Relaxed surfaces of Co3NiAlSi3 (P1)

Miller indices refer to the conventional cell with roughly a = 6.2 Å, b = 6.2 Å, c = 6.3 Å, alpha = 60.4°, beta = 60.6°, gamma = 60.1°. A slab's termination, or an adsorbate's site, needn't be the most stable one. Unless it was free, the lattice is the bulk crystal's, which may come from another functional.

A (1-12) slab (12 Al, 36 Co, 12 Ni and 36 Si atoms), relaxed in r2SCAN with the first 32 atoms held:
96
Lattice="8.8786 0 0 -4.3701 9.8529 0 0 0 24.5746" pbc="T T F"
Si 0.147 3.672 11.004
Si 4.637 3.66 10.995
Co -3.337 8.449 11.002
Co 1.084 8.508 10.986
Co 0.176 5.995 11.209
Co 4.585 5.972 11.237
Si 1.012 1.049 11.257
Si 5.39 1.034 11.259
Ni 2.316 4.435 11.435
Co 6.761 4.422 11.427
Al -1.156 9.331 11.375
Al 3.296 9.309 11.378
Co 3.276 1.908 11.536
Ni 7.688 1.878 11.555
Si -2.01 6.713 11.6
Si 2.436 6.783 11.589
Co 1.069 2.612 12.974
Co 5.528 2.552 12.99
Si 0.253 7.617 12.983
Si 4.641 7.629 12.992
Co 0.162 0.099 13.197
Co 4.571 0.076 13.225
Si 1.006 4.99 13.247
Si 5.506 5.006 13.245
Al -1.17 3.435 13.363
Al 3.282 3.412 13.366
Ni -2.068 8.391 13.423
Co 2.376 8.378 13.416
Ni 3.304 5.834 13.543
Co -1.109 5.864 13.524
Si 6.854 0.817 13.588
Si 2.422 0.886 13.577
Si 0.12 5.633 7.072
Si 4.506 5.689 7.082
Co 1.022 0.642 7.227
Co 5.449 0.616 7.226
Al 3.215 1.385 7.226
Al 7.657 1.367 7.197
Si 1.009 2.94 7.295
Si 5.533 2.93 7.323
Co 4.552 7.939 7.335
Ni -2.156 6.357 7.448
Co 0.085 7.907 7.366
Co 2.271 6.349 7.485
Si 2.343 8.622 7.472
Si -2.077 8.668 7.456
Co -1.127 3.795 7.62
Ni 3.298 3.813 7.6
Co 1.067 4.474 9.028
Co 5.491 4.541 9.026
Si 4.634 9.549 9.027
Si 0.145 9.553 9.025
Co 0.091 2.009 9.234
Co 4.547 2.008 9.235
Si 5.4 6.941 9.245
Si 1.018 6.967 9.255
Al -1.19 5.363 9.38
Al 3.232 5.381 9.388
Co 2.274 0.505 9.464
Ni 6.711 0.503 9.461
Si 2.405 2.758 9.583
Si 6.844 2.812 9.587
Ni -1.226 7.784 9.574
Co 3.256 7.812 9.557
Si 0.261 1.751 14.997
Si 4.651 1.755 15.008
Co 1.121 6.513 14.952
Co 5.551 6.554 14.955
Co 0.184 4.048 15.18
Co 4.631 4.054 15.173
Si -3.364 8.94 15.23
Si 1.124 8.949 15.232
Co 2.402 2.488 15.415
Ni 6.831 2.471 15.42
Al -1.116 7.36 15.363
Al 3.32 7.375 15.352
Ni -1.052 9.815 15.531
Co 3.419 9.839 15.502
Si -1.987 4.83 15.599
Si 2.431 4.781 15.602
Co 1.157 0.649 16.884
Co 5.599 0.676 16.882
Si 4.679 5.734 17.08
Si 0.188 5.753 17.068
Co 0.23 8.065 17.122
Co 4.647 8.053 17.125
Si 5.51 3.038 17.296
Si 1.125 3.052 17.305
Co -2.041 6.427 17.311
Ni 2.394 6.42 17.325
Ni -1.085 3.869 17.419
Co 3.369 3.892 17.405
Al 3.379 1.439 17.454
Al 7.829 1.424 17.46
Si -1.985 8.698 17.537
Si 2.468 8.733 17.511

A (21-1) slab (12 Al, 36 Co, 12 Ni and 36 Si atoms), relaxed in r2SCAN with the first 32 atoms held:
96
Lattice="8.8487 0 0 4.3951 9.8723 0 0 0 24.6184" pbc="T T F"
Si 2.152 1.237 10.992
Si 6.584 1.286 11.031
Co 7.394 6.128 11.033
Co 3.01 6.09 11.066
Ni 2.036 3.597 11.197
Co 6.431 3.581 11.168
Al 7.362 8.537 11.223
Al 11.799 8.518 11.235
Si 9.572 6.922 11.348
Co 4.305 2.013 11.385
Co 8.764 2.036 11.407
Si 5.15 6.974 11.357
Si 4.321 4.333 11.636
Si 8.705 4.353 11.581
Co 5.181 9.384 11.605
Ni 9.606 9.395 11.594
Co 7.383 0.223 13.023
Si 6.536 5.204 12.983
Si 10.968 5.253 13.022
Co 2.999 0.185 13.057
Al 2.938 2.613 13.226
Al 7.35 2.633 13.214
Co 10.815 7.549 13.159
Ni 6.42 7.565 13.188
Si 0.712 1.017 13.339
Si 5.139 1.069 13.348
Co 4.299 6.004 13.398
Co 8.688 5.981 13.376
Co 5.17 3.479 13.596
Ni 9.595 3.49 13.585
Si 4.24 8.32 13.572
Si 8.705 8.301 13.627
Al 3.109 0.617 7.143
Al 7.51 0.637 7.145
Si 6.571 3.211 7.079
Si 2.134 3.269 7.098
Co 7.464 8.062 7.196
Co 11.886 8.072 7.169
Ni 6.48 5.534 7.263
Co 10.91 5.542 7.284
Si 5.215 8.824 7.293
Si 9.644 8.881 7.285
Co 4.348 3.912 7.483
Co 8.744 3.904 7.467
Si 4.291 6.215 7.461
Si 8.751 6.22 7.507
Ni 0.879 1.429 7.692
Co 5.303 1.429 7.685
Co 3.042 2.133 9.039
Si 10.994 7.145 8.993
Si 6.56 7.174 9.022
Co 7.505 2.106 9.095
Al 2.971 4.584 9.233
Al 7.407 4.568 9.238
Co 6.482 9.487 9.165
Ni 10.916 9.506 9.188
Si 5.195 2.95 9.362
Si 9.62 3.022 9.37
Co 4.316 7.92 9.419
Co 8.745 7.929 9.431
Si 8.807 0.341 9.617
Si 4.348 0.358 9.558
Ni 5.202 5.422 9.629
Co 9.622 5.433 9.617
Co 2.891 4.186 14.993
Co 7.35 4.151 15.035
Si 6.521 9.223 15.036
Si 10.947 9.189 15.001
Co 1.964 1.609 15.125
Ni 6.417 1.63 15.16
Al 7.336 6.577 15.217
Al 11.747 6.591 15.219
Si 5.092 4.973 15.348
Co 4.267 0.103 15.381
Co 8.676 0.102 15.377
Si 9.529 5.023 15.357
Si 4.208 2.422 15.562
Si 8.668 2.404 15.602
Ni 5.155 7.47 15.562
Co 9.581 7.466 15.564
Co 7.406 8.183 16.965
Co 11.832 8.168 16.982
Si 2.023 3.318 17.074
Si 6.451 3.363 17.14
Co 6.342 5.633 17.107
Co 4.193 4.053 17.248
Ni 10.794 5.643 17.172
Co 8.638 4.066 17.262
Si 5.158 9.027 17.32
Si 9.589 9.005 17.306
Al 2.914 0.706 17.359
Al 7.363 0.696 17.429
Co 0.738 1.489 17.386
Ni 5.165 1.507 17.363
Si 8.579 6.322 17.531
Si 4.208 6.333 17.56

A (123) slab (12 Al, 36 Co, 12 Ni and 36 Si atoms), relaxed in r2SCAN with the first 32 atoms held:
96
Lattice="8.8564 0 0 -4.3786 9.8631 0 0 0 24.6404" pbc="T T F"
Si 4.644 1.629 11.043
Si 0.202 1.663 10.992
Co 5.561 6.424 11.013
Ni 1.114 6.463 11.002
Co 4.655 3.943 11.235
Co 0.218 3.988 11.224
Si -3.302 8.848 11.255
Si 1.069 8.888 11.268
Co 6.811 2.362 11.439
Al -1.13 7.293 11.418
Al 3.317 7.288 11.401
Co 2.337 2.39 11.474
Si 2.487 4.715 11.613
Co -1.057 9.708 11.581
Ni 3.386 9.712 11.577
Si -1.956 4.69 11.658
Co 5.564 0.512 13.004
Ni 1.117 0.55 12.993
Si 0.268 5.58 13.034
Si 4.682 5.614 12.983
Si 5.557 2.936 13.246
Co 0.279 7.894 13.226
Co 4.699 7.939 13.215
Si 1.072 2.976 13.259
Al 3.32 1.375 13.392
Al 7.73 1.381 13.409
Co 2.435 6.313 13.43
Co -2.039 6.341 13.465
Co -1.055 3.796 13.572
Ni 3.388 3.799 13.568
Si 2.525 8.641 13.649
Si -1.889 8.666 13.604
Si 0.128 3.629 7.098
Si 4.55 3.689 7.071
Co 1.108 8.454 7.231
Al -1.109 9.242 7.22
Si 1.066 0.922 7.296
Si 5.575 0.887 7.309
Ni -3.303 8.46 7.267
Al 3.308 9.193 7.257
Co 0.137 5.9 7.376
Co 4.568 5.952 7.351
Co 2.323 4.319 7.5
Co 6.721 4.334 7.515
Si -2.029 6.614 7.474
Si 2.377 6.616 7.527
Ni 3.342 1.798 7.61
Co 7.779 1.758 7.647
Co 1.106 2.449 9.032
Ni 5.513 2.495 9.023
Si 0.176 7.555 9.018
Si 4.616 7.536 9.07
Co -4.216 9.856 9.249
Co 0.202 9.855 9.244
Si 1.066 4.918 9.253
Si 5.433 4.948 9.251
Al -1.151 3.338 9.404
Al 3.257 3.344 9.421
Co -2.042 8.311 9.475
Co 2.339 8.329 9.504
Si 2.447 0.73 9.629
Si 6.875 0.75 9.603
Ni -1.146 5.764 9.605
Co 3.288 5.761 9.601
Co 1.162 4.455 14.991
Ni 5.585 4.495 14.964
Si 0.333 9.583 15.003
Si -4.074 9.563 15.06
Co 0.263 1.994 15.188
Co 4.694 2.009 15.186
Si 1.185 6.87 15.237
Si 5.571 6.933 15.247
Co 2.47 0.411 15.438
Al -1.065 5.311 15.395
Al 3.357 5.316 15.391
Co 6.866 0.414 15.466
Si 2.502 2.73 15.646
Si 6.946 2.761 15.621
Ni -0.958 7.773 15.55
Co 3.458 7.779 15.567
Co -3.134 8.445 16.924
Ni 1.296 8.472 16.906
Si 0.271 3.706 17.121
Co 0.299 6.019 17.144
Co 4.732 5.999 17.136
Si 4.714 3.686 17.174
Si 1.22 1 17.337
Si 5.594 1.051 17.312
Co 2.456 4.344 17.335
Co 6.88 4.353 17.346
Co 3.449 1.818 17.435
Ni 7.872 1.806 17.427
Si 2.53 6.626 17.528
Al -0.931 9.249 17.477
Al 3.532 9.248 17.485
Si -1.9 6.64 17.568

A (101) slab (6 Al, 18 Co, 6 Ni and 18 Si atoms), relaxed in r2SCAN with the first 16 atoms held:
48
Lattice="6.2312 0 0 0.0158 6.309 0 0 0 26.0661" pbc="T T F"
Co 1.558 3.048 11.434
Ni 4.675 6.17 11.464
Si 0.599 0.811 11.57
Si 3.688 3.913 11.578
Al 3.108 1.426 12.38
Co 5.331 2.377 12.402
Al 0.023 4.576 12.393
Co 2.269 5.512 12.443
Co 6.216 0.222 13.73
Si 0.954 2.443 13.716
Co 3.093 3.349 13.766
Si 4.113 5.553 13.757
Ni 2.41 0.833 14.632
Si 4.675 1.856 14.587
Co 5.548 3.981 14.632
Si 1.521 4.985 14.59
Si 0.611 0.816 7.227
Ni 1.633 3.004 7.195
Si 3.775 4.005 7.235
Co 4.748 6.135 7.197
Al 3.148 1.376 7.818
Al 0.022 4.53 7.809
Co 2.196 5.514 8.044
Co 5.345 2.35 8.069
Si 0.991 2.366 9.327
Si 4.088 5.551 9.297
Co 6.228 0.134 9.356
Co 3.127 3.316 9.356
Co 2.419 0.789 10.184
Si 4.628 1.767 10.164
Ni 5.542 3.945 10.19
Si 1.564 4.948 10.168
Ni 1.537 3.08 15.896
Co 4.667 6.274 15.863
Si 0.561 0.827 16.01
Si 3.718 4.034 16.013
Al 3.102 1.483 16.818
Co 5.359 2.406 16.829
Al 6.218 4.65 16.795
Co 2.219 5.592 16.798
Co 6.156 0.286 18.162
Co 3.076 3.454 18.153
Si 0.969 2.455 18.299
Si 4.052 5.634 18.276
Si 4.536 1.815 18.931
Ni 5.552 3.985 18.938
Si 1.478 5.028 18.928
Co 2.43 0.831 18.966

A (110) slab (6 Al, 18 Co, 6 Ni and 18 Si atoms), relaxed in r2SCAN with the first 16 atoms held:
48
Lattice="6.2387 0 0 0.0212 6.2962 0 0 0 26.0088" pbc="T T F"
Ni 4.043 5.14 11.438
Al 3.154 1.067 11.51
Co 0.917 1.994 11.452
Al 0.045 4.198 11.491
Si 5.697 0.45 12.327
Si 2.551 3.564 12.312
Co 4.709 2.688 12.447
Co 1.616 5.794 12.401
Co 3.848 0.369 13.664
Si 1.628 1.372 13.687
Ni 0.699 3.519 13.683
Si 4.724 4.544 13.745
Si 5.244 1.963 14.571
Co 3.114 2.924 14.57
Si 2.184 5.149 14.558
Co 0.052 6.069 14.562
Al 3.094 1.159 7.028
Al 6.21 4.333 7.043
Co 4.009 5.234 7.22
Ni 0.88 2.075 7.25
Si 5.624 0.464 7.736
Si 2.555 3.635 7.782
Co 4.709 2.712 7.995
Co 1.576 5.898 8.032
Co 0.728 3.638 9.25
Ni 3.808 0.484 9.263
Si 1.598 1.465 9.33
Si 4.753 4.604 9.259
Si 5.3 2.074 10.11
Co 3.151 2.99 10.127
Si 2.151 5.191 10.127
Co 6.245 6.133 10.141
Ni 0.915 1.913 15.872
Co 4.045 5.077 15.872
Al 3.154 0.984 15.955
Al 0.043 4.152 15.963
Si 5.645 0.341 16.729
Si 2.583 3.516 16.744
Co 4.74 2.583 16.77
Co 1.637 5.739 16.83
Co 0.693 3.4 18.114
Ni 3.761 0.245 18.176
Si 1.587 1.285 18.294
Si 4.752 4.394 18.25
Co 3.195 2.806 18.821
Co 0.064 5.955 18.807
Si 5.349 1.809 18.852
Si 2.194 4.907 18.895

A (011) slab (6 Al, 18 Co, 6 Ni and 18 Si atoms), relaxed in r2SCAN with the first 16 atoms held:
48
Lattice="6.2226 0 0 0.0055 6.2966 0 0 0 26.0518" pbc="T T F"
Co 3.108 3.073 11.449
Si 2.098 0.88 11.469
Si 5.221 4.04 11.52
Co 6.191 6.239 11.479
Si 4.663 1.464 12.349
Si 1.569 4.617 12.288
Co 0.683 2.49 12.392
Co 3.736 5.634 12.372
Ni 1.508 0.195 13.627
Co 4.632 3.355 13.633
Si 2.516 2.457 13.722
Si 5.561 5.594 13.728
Co 3.933 0.892 14.603
Al 6.184 1.822 14.561
Ni 0.859 4.032 14.576
Al 3.097 4.974 14.573
Si 5.303 4.205 7.147
Co 0.062 0.03 7.188
Si 2.191 1.069 7.172
Co 3.156 3.184 7.227
Si 4.689 1.556 7.727
Si 1.58 4.707 7.814
Co 0.606 2.578 7.914
Co 3.77 5.732 7.922
Co 1.554 0.287 9.239
Ni 4.666 3.422 9.242
Si 2.453 2.524 9.299
Si 5.637 5.696 9.283
Ni 3.98 0.952 10.133
Al 6.218 1.887 10.119
Al 3.087 5.031 10.101
Co 0.83 4.111 10.154
Co 3.065 3.031 15.917
Si 5.209 3.96 15.932
Co 6.197 6.167 15.902
Si 2.106 0.831 15.978
Si 4.668 1.405 16.721
Co 0.605 2.383 16.8
Si 1.542 4.535 16.783
Co 3.761 5.532 16.812
Co 1.471 0.151 18.046
Ni 4.578 3.284 18.071
Si 2.369 2.395 18.322
Si 5.566 5.567 18.284
Ni 3.891 0.824 18.8
Co 0.793 3.961 18.849
Al 6.12 1.723 19.036
Al 2.978 4.867 19.017

A (-121) slab (12 Al, 36 Co, 12 Ni and 36 Si atoms), relaxed in r2SCAN with the first 32 atoms held:
96
Lattice="8.8564 0 0 4.2685 9.9349 0 0 0 24.5416" pbc="T T F"
Co 8.853 0.005 11.039
Si 3.519 4.99 10.988
Si 7.89 4.956 10.963
Co 8.685 9.923 10.996
Co 3.403 7.27 11.141
Si 8.803 2.409 11.233
Ni 7.85 7.284 11.179
Si 2.171 0.773 11.342
Si 4.389 2.388 11.291
Si 6.584 0.752 11.389
Co 5.645 5.731 11.458
Ni 10.059 5.73 11.463
Co 2.253 3.209 11.585
Co 6.636 3.164 11.584
Al 5.646 8.097 11.602
Al 10.093 8.114 11.596
Si 12.266 8.914 12.94
Co 8.792 3.946 12.973
Co 4.373 3.963 13.016
Si 7.895 8.948 12.964
Co 3.51 1.293 13.118
Ni 7.957 1.307 13.156
Si 4.323 6.366 13.209
Si 6.546 4.731 13.319
Si 8.765 6.346 13.267
Si 2.104 4.71 13.366
Ni 5.578 9.688 13.439
Co 10.021 9.689 13.434
Al 1.344 2.137 13.573
Al 5.754 2.12 13.578
Co 11.012 7.122 13.561
Co 6.629 7.167 13.562
Si 3.375 7.019 7.07
Si 7.861 7.019 7.079
Co 4.34 2.118 7.196
Co 8.768 2.129 7.182
Si 4.373 4.426 7.33
Si 8.8 4.433 7.34
Co 7.829 9.233 7.345
Ni 12.276 9.242 7.325
Al 1.375 0.211 7.398
Al 5.78 0.169 7.384
Si 2.086 2.832 7.399
Si 6.514 2.826 7.366
Ni 5.569 7.69 7.523
Co 10.02 7.675 7.55
Co 11.019 5.2 7.637
Co 6.604 5.209 7.653
Si 3.505 0.987 8.925
Si 7.976 1.013 8.947
Co 4.35 5.961 9.07
Co 8.764 5.96 9.083
Co 7.885 3.316 9.208
Si 8.717 8.409 9.246
Ni 3.461 3.323 9.257
Si 4.298 8.383 9.296
Si 6.497 6.754 9.402
Si 10.932 6.75 9.37
Ni 5.683 1.745 9.482
Co 1.236 1.77 9.478
Al 5.717 4.13 9.629
Al 10.136 4.131 9.62
Co 6.487 9.182 9.605
Co 10.99 9.19 9.61
Si 3.532 2.96 14.92
Si 8.016 2.982 14.94
Co 4.297 7.891 14.947
Co 8.734 7.914 14.962
Ni 3.455 5.285 15.122
Co 7.868 5.255 15.073
Si 4.461 0.394 15.21
Si 8.904 0.369 15.258
Si 10.908 8.685 15.317
Ni 5.701 3.719 15.385
Co 10.138 3.721 15.38
Si 6.475 8.661 15.364
Co 2.295 1.166 15.544
Co 6.766 1.2 15.533
Al 5.701 6.103 15.573
Al 10.108 6.095 15.591
Co 4.45 1.987 16.878
Co 8.885 1.981 16.909
Si 7.843 6.986 17.003
Co 12.249 9.271 17.001
Si 3.454 6.99 17.052
Ni 7.846 9.307 17.054
Si 8.837 4.368 17.2
Si 2.242 2.728 17.263
Si 6.664 2.725 17.289
Si 4.427 4.365 17.274
Co 5.627 7.726 17.266
Ni 10.04 7.742 17.283
Co 2.252 5.05 17.424
Co 6.673 5.047 17.413
Al 1.353 0.136 17.686
Al 5.841 0.182 17.656

A (1-10) slab (8 Al, 24 Co, 8 Ni and 24 Si atoms), relaxed in r2SCAN with the first 27 atoms held:
64
Lattice="6.2963 0 0 0.1511 8.8551 0 0 0 26.1257" pbc="T T F"
Co 2.868 2.172 10.7
Si 4.841 5.256 10.707
Co 2.985 6.553 10.716
Co 5.362 3.12 11.386
Ni 5.434 7.563 11.391
Ni 0.589 0.889 11.609
Co 0.663 5.336 11.569
Co 3.137 0.011 12.264
Al 1.266 3.081 12.266
Co 3.216 4.43 12.31
Al 1.359 7.49 12.266
Si 3.812 2.245 12.839
Si 3.854 6.688 12.877
Si 5.437 4.441 13.249
Si 5.324 0.001 13.298
Si 1.607 0.827 13.826
Co 6.047 2.124 13.835
Si 1.659 5.312 13.793
Co 6.081 6.598 13.82
Ni 2.2 3.134 14.51
Co 2.279 7.546 14.506
Co 3.725 0.907 14.688
Ni 3.803 5.316 14.729
Co 6.278 0.001 15.43
Al 4.421 3.061 15.385
Co 6.35 4.437 15.383
Al 4.479 7.508 15.385
Si 5.674 4.378 7.085
Si 5.662 8.828 7.124
Si 1.69 0.885 7.645
Si 1.756 5.373 7.649
Co 6.179 6.579 7.641
Co 6.144 2.144 7.658
Ni 2.15 3.18 8.272
Co 2.216 7.583 8.295
Co 3.807 0.872 8.438
Ni 3.892 5.301 8.407
Al 4.402 3.045 9.032
Al 4.467 7.483 9.039
Co 6.359 4.417 9.249
Co 6.445 8.846 9.256
Si 0.743 6.676 9.742
Si 0.653 2.252 9.775
Si 2.253 0.007 10.121
Si 2.289 4.425 10.161
Si 4.733 0.882 10.654
Si 0.597 2.27 16.022
Si 0.704 6.688 15.98
Si 2.197 0.004 16.375
Si 2.235 4.414 16.409
Co 2.85 2.155 16.882
Co 2.944 6.54 16.884
Si 4.79 0.879 17.031
Si 4.874 5.264 17.068
Co 5.334 3.116 17.638
Ni 5.416 7.554 17.659
Ni 0.658 0.918 17.811
Co 0.725 5.365 17.757
Co 3.133 0.003 18.419
Co 3.201 4.434 18.437
Al 1.212 3.121 18.628
Al 1.315 7.505 18.625
Si 3.719 2.224 18.985
Si 3.754 6.65 19.009

A (10-1) slab (8 Al, 24 Co, 8 Ni and 24 Si atoms), relaxed in r2SCAN with the first 24 atoms held:
64
Lattice="6.2312 0 0 -0.0164 8.8487 0 0 0 26.264" pbc="T T F"
Ni 5.542 0.838 10.789
Si 3.689 2.207 10.819
Co 5.548 5.262 10.796
Co 3.094 4.386 11.415
Co 3.101 8.776 11.387
Co 1.558 2.05 11.682
Ni 1.544 6.504 11.715
Si 0.955 4.323 12.32
Co 5.331 3.009 12.368
Co 5.369 7.474 12.387
Si 0.982 8.788 12.366
Si 4.638 0.764 12.946
Si 4.676 5.186 12.92
Al 3.109 2.973 13.318
Al 3.123 7.409 13.323
Si 0.599 2.153 13.92
Ni 2.411 5.216 13.944
Co 2.433 0.791 13.95
Si 0.557 6.585 13.974
Co 6.217 4.305 14.541
Co 6.193 8.764 14.569
Co 4.658 6.428 14.837
Ni 4.66 2.033 14.869
Si 4.054 8.701 15.475
Al 2.938 3.12 6.975
Al 2.988 7.562 6.974
Co 2.447 0.916 7.718
Si 0.595 2.18 7.688
Ni 2.446 5.345 7.728
Si 0.54 6.598 7.729
Co 0.083 4.359 8.282
Co 0.05 8.801 8.297
Ni 4.656 2.126 8.468
Co 4.637 6.542 8.497
Si 4.114 8.818 9.03
Si 4.162 4.413 9.064
Co 2.23 7.506 9.248
Co 2.291 3.113 9.293
Si 1.584 0.808 9.774
Si 1.525 5.234 9.811
Al 6.223 3.024 10.163
Al 6.2 7.442 10.164
Si 3.718 6.624 10.735
Co 2.253 3.006 15.537
Si 4.079 4.308 15.524
Co 2.211 7.397 15.524
Si 1.593 0.721 16.095
Si 1.534 5.152 16.123
Al 0 2.946 16.462
Al 6.214 7.349 16.466
Ni 5.537 0.759 16.989
Co 5.522 5.179 16.997
Si 3.661 6.543 17.214
Si 3.629 2.123 17.266
Co 3.117 8.698 17.746
Co 3.107 4.286 17.766
Co 1.477 1.944 17.968
Ni 1.5 6.403 18.023
Co 5.293 2.998 18.61
Si 0.975 4.196 18.574
Co 5.312 7.427 18.623
Si 0.987 8.657 18.61
Si 4.783 0.765 19.144
Si 4.768 5.191 19.142

A (01-1) slab (8 Al, 24 Co, 8 Ni and 24 Si atoms), relaxed in r2SCAN with the first 24 atoms held:
64
Lattice="6.2226 0 0 0.0203 8.8785 0 0 0 26.2248" pbc="T T F"
Si 2.536 2.21 10.781
Co 0.704 3.54 10.793
Si 2.477 6.642 10.769
Co 0.653 7.999 10.789
Co 3.087 0.022 11.381
Co 3.128 4.492 11.362
Co 4.653 2.313 11.677
Ni 4.653 6.757 11.665
Si 5.223 0.047 12.317
Si 5.241 4.435 12.33
Ni 0.88 1.38 12.369
Co 0.855 5.792 12.377
Si 1.59 3.676 12.919
Si 1.585 8.054 12.915
Al 3.118 1.397 13.31
Al 3.106 5.849 13.306
Si 5.581 2.251 13.917
Co 3.756 3.607 13.937
Si 5.661 6.697 13.929
Co 3.828 8.028 13.941
Co 0.009 0.1 14.509
Co 6.211 4.509 14.528
Ni 1.534 2.366 14.813
Co 1.554 6.8 14.825
Al 3.308 1.238 6.977
Al 3.298 5.696 6.977
Si 5.63 2.228 7.666
Co 3.763 3.466 7.743
Si 5.694 6.69 7.669
Co 3.805 7.901 7.765
Co 6.14 0.056 8.26
Co 6.126 4.482 8.26
Ni 1.571 2.247 8.456
Co 1.598 6.69 8.479
Si 2.066 4.412 9.029
Si 2.086 8.823 9.05
Co 3.94 1.281 9.287
Ni 3.976 5.745 9.273
Si 4.689 3.57 9.779
Si 4.713 8.064 9.794
Al 0.044 5.795 10.149
Al 0.012 1.369 10.152
Si 2.137 0.05 15.486
Co 3.956 1.391 15.524
Si 2.131 4.533 15.473
Ni 3.987 5.871 15.523
Si 4.659 3.66 16.078
Si 4.688 8.154 16.089
Al 6.221 1.461 16.437
Al 0.017 5.884 16.45
Co 0.696 3.631 16.994
Co 0.659 8.085 16.964
Si 2.569 2.301 17.208
Si 2.509 6.729 17.207
Co 3.057 0.12 17.73
Co 3.1 4.575 17.701
Co 4.708 2.416 17.947
Ni 4.675 6.852 17.964
Si 5.196 0.186 18.515
Ni 0.906 1.427 18.619
Si 5.228 4.575 18.552
Co 0.883 5.845 18.618
Si 1.46 3.688 19.129
Si 1.439 8.064 19.111

A (121) slab (8 Al, 24 Co, 8 Ni and 24 Si atoms), relaxed in r2SCAN with the first 27 atoms held:
64
Lattice="6.309 0 0 0.1307 8.8477 0 0 0 26.1269" pbc="T T F"
Ni 6.066 2.11 10.717
Si 1.753 5.233 10.734
Co 6.164 6.504 10.723
Co 2.275 3.047 11.384
Co 2.322 7.512 11.43
Ni 3.821 0.853 11.587
Co 3.88 5.276 11.601
Al 4.476 3.036 12.302
Co 0.123 4.374 12.278
Al 4.546 7.447 12.279
Co 0.161 8.833 12.262
Si 0.713 2.212 12.886
Si 0.726 6.644 12.852
Si 2.346 4.357 13.241
Si 2.367 8.822 13.277
Si 4.85 0.804 13.849
Co 2.952 2.074 13.839
Si 4.89 5.23 13.803
Ni 2.985 6.528 13.833
Co 5.418 3.082 14.546
Co 5.502 7.465 14.5
Co 0.668 0.846 14.717
Ni 0.74 5.271 14.703
Al 1.334 3.018 15.395
Co 3.258 4.403 15.378
Al 1.395 7.454 15.417
Co 3.35 8.792 15.393
Si 2.558 4.303 7.083
Si 2.494 8.799 7.116
Ni 3.05 6.536 7.618
Si 4.886 0.855 7.695
Co 3.019 2.092 7.659
Si 4.949 5.284 7.68
Co 5.326 3.117 8.341
Co 5.387 7.496 8.3
Ni 0.788 5.25 8.421
Co 0.699 0.839 8.468
Al 1.287 3.01 9.04
Al 1.345 7.433 9.062
Co 3.24 4.387 9.248
Co 3.312 8.803 9.237
Si 3.803 2.214 9.764
Si 3.911 6.642 9.783
Si 5.583 8.777 10.117
Si 5.473 4.402 10.154
Si 1.645 0.81 10.675
Si 3.796 2.226 15.998
Si 3.92 6.639 16.018
Si 5.466 4.384 16.388
Si 5.563 8.757 16.36
Ni 6.072 2.08 16.872
Co 6.171 6.488 16.906
Si 1.745 0.793 17.047
Si 1.824 5.222 17.094
Co 2.278 3.048 17.644
Co 2.341 7.478 17.65
Ni 3.916 0.855 17.777
Co 3.978 5.279 17.774
Co 0.133 4.359 18.416
Co 0.193 8.794 18.402
Al 4.452 3.041 18.639
Al 4.528 7.44 18.627
Si 0.669 2.155 18.986
Si 0.721 6.598 18.996

A (312) slab (12 Al, 36 Co, 12 Ni and 36 Si atoms), relaxed in r2SCAN with the first 32 atoms held:
96
Lattice="8.8786 0 0 -4.2887 9.9456 0 0 0 24.5238" pbc="T T F"
Al -3.009 7.749 10.949
Ni 2.288 2.71 10.961
Co 6.722 2.724 10.967
Al 1.418 7.76 10.969
Ni 1.301 0.184 11.109
Co 5.713 0.181 11.073
Si -2.216 5.143 11.146
Si 2.23 5.175 11.208
Si -0.033 3.527 11.317
Si 4.457 3.512 11.312
Co -0.828 8.577 11.431
Co 3.63 8.554 11.374
Co 0.044 5.919 11.548
Si 3.599 0.928 11.605
Si 7.976 0.919 11.592
Co 4.513 5.91 11.583
Al 1.322 1.78 12.938
Al 5.774 1.769 12.919
Ni -2.097 6.676 12.931
Co 2.338 6.689 12.937
Co 1.328 4.146 13.043
Ni 5.795 4.15 13.078
Si 2.278 9.108 13.115
Si -2.155 9.141 13.178
Co 3.535 2.574 13.343
Si 0.073 7.478 13.282
Si 4.461 7.493 13.286
Co -0.924 2.597 13.4
Co 4.538 9.884 13.517
Si -0.786 4.893 13.575
Si 3.592 4.885 13.562
Co 0.129 9.876 13.553
Al -2.977 9.744 6.879
Al 1.492 9.707 6.873
Co 2.356 4.792 7.119
Ni 6.785 4.835 7.138
Si 2.343 7.132 7.239
Si -2.101 7.163 7.245
Ni 5.726 2.125 7.257
Co 1.289 2.15 7.282
Si 0.117 5.492 7.315
Si 4.473 5.522 7.368
Co 3.527 0.543 7.521
Si 3.525 2.843 7.52
Si -0.882 2.867 7.539
Co 7.948 0.579 7.566
Co 0.127 7.878 7.662
Co 4.558 7.885 7.656
Al 1.367 3.779 8.96
Al 5.778 3.774 8.961
Co -2.041 8.663 8.979
Ni 2.418 8.691 8.998
Co 5.827 6.159 9.134
Si 2.155 1.179 9.154
Si 6.589 1.207 9.208
Ni 1.403 6.158 9.167
Si 0.093 9.487 9.326
Si 4.586 9.495 9.327
Co -0.89 4.566 9.424
Co 3.544 4.616 9.485
Co -0.008 1.975 9.609
Co 4.415 1.959 9.605
Si -0.786 6.874 9.604
Si 3.701 6.9 9.636
Co 2.197 0.677 14.906
Ni 6.659 0.679 14.909
Al 1.402 5.756 14.896
Al 5.828 5.76 14.911
Co -3.081 8.118 15.011
Si 2.2 3.104 15.109
Si 6.645 3.157 15.144
Ni 1.414 8.134 15.052
Si -0.006 1.474 15.271
Si 4.383 1.488 15.262
Co -0.862 6.535 15.264
Co 3.579 6.573 15.315
Co 0.063 3.907 15.481
Co 4.471 3.92 15.457
Si -0.8 8.859 15.578
Si 3.699 8.883 15.606
Co 5.736 2.192 16.942
Ni 2.304 4.668 16.885
Co 6.757 4.672 16.874
Ni 1.31 2.18 17.012
Si -2.187 7.072 17.105
Al -2.958 9.684 17.115
Co 3.539 0.618 17.16
Co 7.986 0.619 17.174
Si 4.544 5.445 17.186
Si 0.045 5.489 17.163
Si 2.243 7.093 17.165
Al 1.477 9.722 17.168
Co 4.514 7.72 17.338
Co 0.065 7.766 17.318
Si -0.925 2.82 17.438
Si 3.581 2.83 17.437
